Relaxed point defects in HgCd2S3 (Cc)

Each is one defect in a periodic cell, named by the atoms that it adds and removes. Nearby atoms may have rearranged, and its site needn't be the most stable one. Unless it was free, the lattice is the bulk crystal's, which may come from another functional.

Cd in place of one S atom (Cd17Hg8S23, charge +3, atomic moments summing to 0.5 μB), relaxed in r2SCAN+rVV10:
48
Lattice="5.9931 -6.2182 -6.7756 5.9931 6.2182 -6.7756 8.3714 -6.2182 6.7745" pbc="T T T"
Hg 10.97 -1.146 -10.254
Cd 14.509 -3.115 -10.059
S 9.634 0.931 -9.461
S 9.583 -3.095 -9.398
S 13.282 -1.037 -9.332
Hg 9.538 1.513 -7.126
Cd 9.717 -3.513 -6.994
Cd 13.295 -1.007 -6.836
Hg 13.161 -5.287 -6.701
S 15.545 -5.139 -5.954
S 8.3 -5.176 -5.892
S 11.917 -2.979 -5.873
S 11.869 0.942 -5.897
S 8.302 3.134 -5.813
Cd 10.11 -0.987 -5.245
Hg 12.008 -7.225 -3.374
Cd 8.496 -5.197 -3.387
Cd 15.574 -5.171 -3.428
Cd 4.771 -3.114 -3.396
Cd 4.73 0.992 -3.403
Cd 12.056 -3.163 -3.281
Cd 12.075 1.097 -3.307
Hg 8.1 -1.039 -2.946
S 14.449 -7.249 -2.57
S 10.757 -1.024 -2.612
S 10.87 -9.324 -2.491
S 10.827 -5.174 -2.497
S 7.149 -3.242 -2.495
S 14.431 -3.125 -2.534
S 3.637 -1.071 -2.482
S 7.12 1.153 -2.502
Cd 13.953 -7.223 -0.172
Hg 14.272 -11.421 -0.077
Cd 10.806 -9.323 0.031
Cd 14.325 -3.078 -0.03
Cd 3.478 -1.021 0.03
Cd 10.695 -1.016 0.009
Hg 10.73 -5.122 0.07
Cd 7.09 -3.128 0.052
S 9.622 -7.258 0.843
S 9.484 -3.067 0.817
S 13.091 -1.042 0.776
S 13.209 -9.322 0.871
S 13.189 -5.137 0.869
S 5.88 -1.064 0.857
Cd 9.567 -3.114 3.342
Hg 9.629 -7.286 3.376
S 8.454 -5.193 4.189

One interstitial Cd atom (Cd33Hg16S48, charge +2), relaxed in r2SCAN+rVV10:
97
Lattice="14.3645 0 -0.0011 -2.402 12.4365 6.7753 -2.402 -12.4365 6.7753" pbc="T T T"
S 5.981 -1.059 0.847
S 13.145 -0.984 0.816
S 2.368 0.99 0.886
S 9.571 1.052 0.869
Hg 13.141 -1.002 3.337
Hg 2.474 5.116 3.32
Hg 9.563 5.081 3.334
Cd 5.927 -5.1 3.4
Cd 9.56 -3.106 3.411
Hg 6.027 -0.932 3.392
Cd 9.542 1.043 3.394
Cd 2.342 1.062 3.412
Cd 5.941 3.136 3.369
Cd 13.166 3.121 3.358
Cd 13.03 -5.164 3.475
Cd 2.438 -2.943 3.479
S 1.162 7.24 4.077
S 8.323 -5.147 4.214
S 11.94 -3.069 4.25
S 4.735 1.084 4.221
S 11.941 1.078 4.188
S 1.167 3.132 4.246
S 8.315 3.083 4.237
S 11.962 5.18 4.192
S 8.439 7.249 4.198
S 11.92 -7.252 4.26
S 4.87 -7.237 4.252
S 1.189 -5.155 4.269
S 4.796 -3.043 4.259
S 1.142 -0.982 4.28
S 8.395 -1.03 4.26
S 4.818 5.229 4.252
Hg 1.516 7.044 6.492
Hg 11.973 -11.339 6.7
Hg 11.966 0.973 6.706
Cd 11.917 5.033 6.668
Hg 8.125 7.261 6.669
Cd 11.92 9.446 6.714
Hg 4.785 -11.395 6.787
Cd 1.154 -9.404 6.793
Cd 8.361 -9.33 6.774
Cd 4.788 -7.29 6.799
Cd 11.901 -7.241 6.788
Hg 8.365 -5.137 6.758
Cd 4.777 -3.062 6.783
Cd 11.936 -3.134 6.773
Cd 1.175 -1.025 6.803
Cd 8.328 -1.033 6.786
Hg 4.811 1.034 6.764
Cd 1.246 2.976 6.751
Cd 8.376 3.094 6.753
Cd 4.822 5.15 6.784
Cd 4.83 9.363 6.759
Cd 1.215 11.433 6.783
Cd 8.359 11.446 6.766
Hg 1.21 -5.175 7.076
S 3.536 -9.314 7.615
S 10.743 -9.313 7.617
S -0.043 -7.301 7.551
S 7.175 -7.252 7.586
S 3.644 -5.179 7.618
S 10.749 -5.174 7.638
S -0.044 -3.08 7.628
S 7.145 -3.086 7.646
S 10.736 -1.065 7.578
S 3.556 -1.023 7.618
S 7.184 1.047 7.638
S 3.584 3.128 7.633
S 10.744 3.061 7.611
S 0.02 5.109 7.605
S 7.202 5.152 7.646
S 10.833 7.238 7.639
S 0.004 9.293 7.635
S -0.035 1.025 7.656
S 3.68 7.26 7.655
S 7.201 9.37 7.654
Cd -1.095 7.163 8.508
Hg 10.778 -1.004 10.095
Cd 10.658 3.147 10.115
Cd 3.645 -5.157 10.156
Cd 10.681 -5.157 10.165
Cd 0.011 -3.089 10.168
Cd 7.177 -3.071 10.167
Hg 3.571 -1.02 10.165
Cd -0.043 0.987 10.179
Cd 7.136 1.028 10.162
Cd 3.577 3.067 10.155
Hg 7.093 5.186 10.208
Hg 0.08 4.951 10.53
S 2.387 -3.133 11.013
S 9.557 -3.079 10.999
S -1.222 -1.071 11.046
S 5.963 -1.033 11.026
S 9.538 1.05 10.956
S 2.334 1.053 11.01
S -1.334 3.013 11.024
S 5.943 3.08 11.024
